Relaxed surfaces of CaTa2Ir2 (I4/mmm)

Miller indices refer to the conventional cell with roughly a = 4.4 Å, c = 10.6 Å. A slab's termination, or an adsorbate's site, needn't be the most stable one. Unless it was free, the lattice is the bulk crystal's, which may come from another functional.

A (001) slab (6 Ca, 12 Ir and 12 Ta atoms), relaxed in r2SCAN:
30
Lattice="4.429 0 0 0 8.858 0 0 0 30.7443" pbc="T T F"
Ca 0 8.853 7.561
Ir 2.214 2.133 8.868
Ir 2.214 6.724 8.87
Ta 2.214 4.428 10.044
Ta 0 2.21 10.113
Ta 0 6.646 10.116
Ta 2.214 0 10.17
Ir 0 4.427 11.395
Ir 0 0 11.455
Ca 2.214 2.249 12.743
Ca 2.214 6.61 12.747
Ir 0 0.001 14.07
Ir 0 4.428 14.06
Ta 2.214 0.002 15.37
Ta 0 2.216 15.372
Ta 2.214 4.427 15.373
Ta 0 6.642 15.375
Ir 2.214 2.215 16.684
Ir 2.214 6.643 16.675
Ca 0 0.033 17.997
Ca 0 4.394 18.001
Ir 2.214 2.216 19.349
Ir 2.214 6.643 19.29
Ta 2.214 4.433 20.631
Ta 0 6.644 20.574
Ta 2.214 8.855 20.628
Ta 0 2.215 20.7
Ir 0 4.511 21.877
Ir 0 8.777 21.875
Ca 2.214 6.649 23.183

A (001) slab (3 Ca, 6 Ir and 6 Ta atoms), relaxed in r2SCAN with the first 5 atoms held:
15
Lattice="4.429 0 0 0 4.429 0 0 0 29.4377" pbc="T T F"
Ca 2.214 2.214 12.751
Ir 0 0 14.058
Ta 2.214 0 15.372
Ta 0 2.214 15.372
Ir 2.214 2.214 16.686
Ca 0 0 7.576
Ir 2.214 2.214 8.851
Ta 2.214 0 10.115
Ta 0 2.214 10.115
Ir 0 0 11.428
Ca 0 0 18.01
Ir 2.214 2.214 19.341
Ta 2.214 0 20.648
Ta 0 2.214 20.648
Ir 0 0 21.874
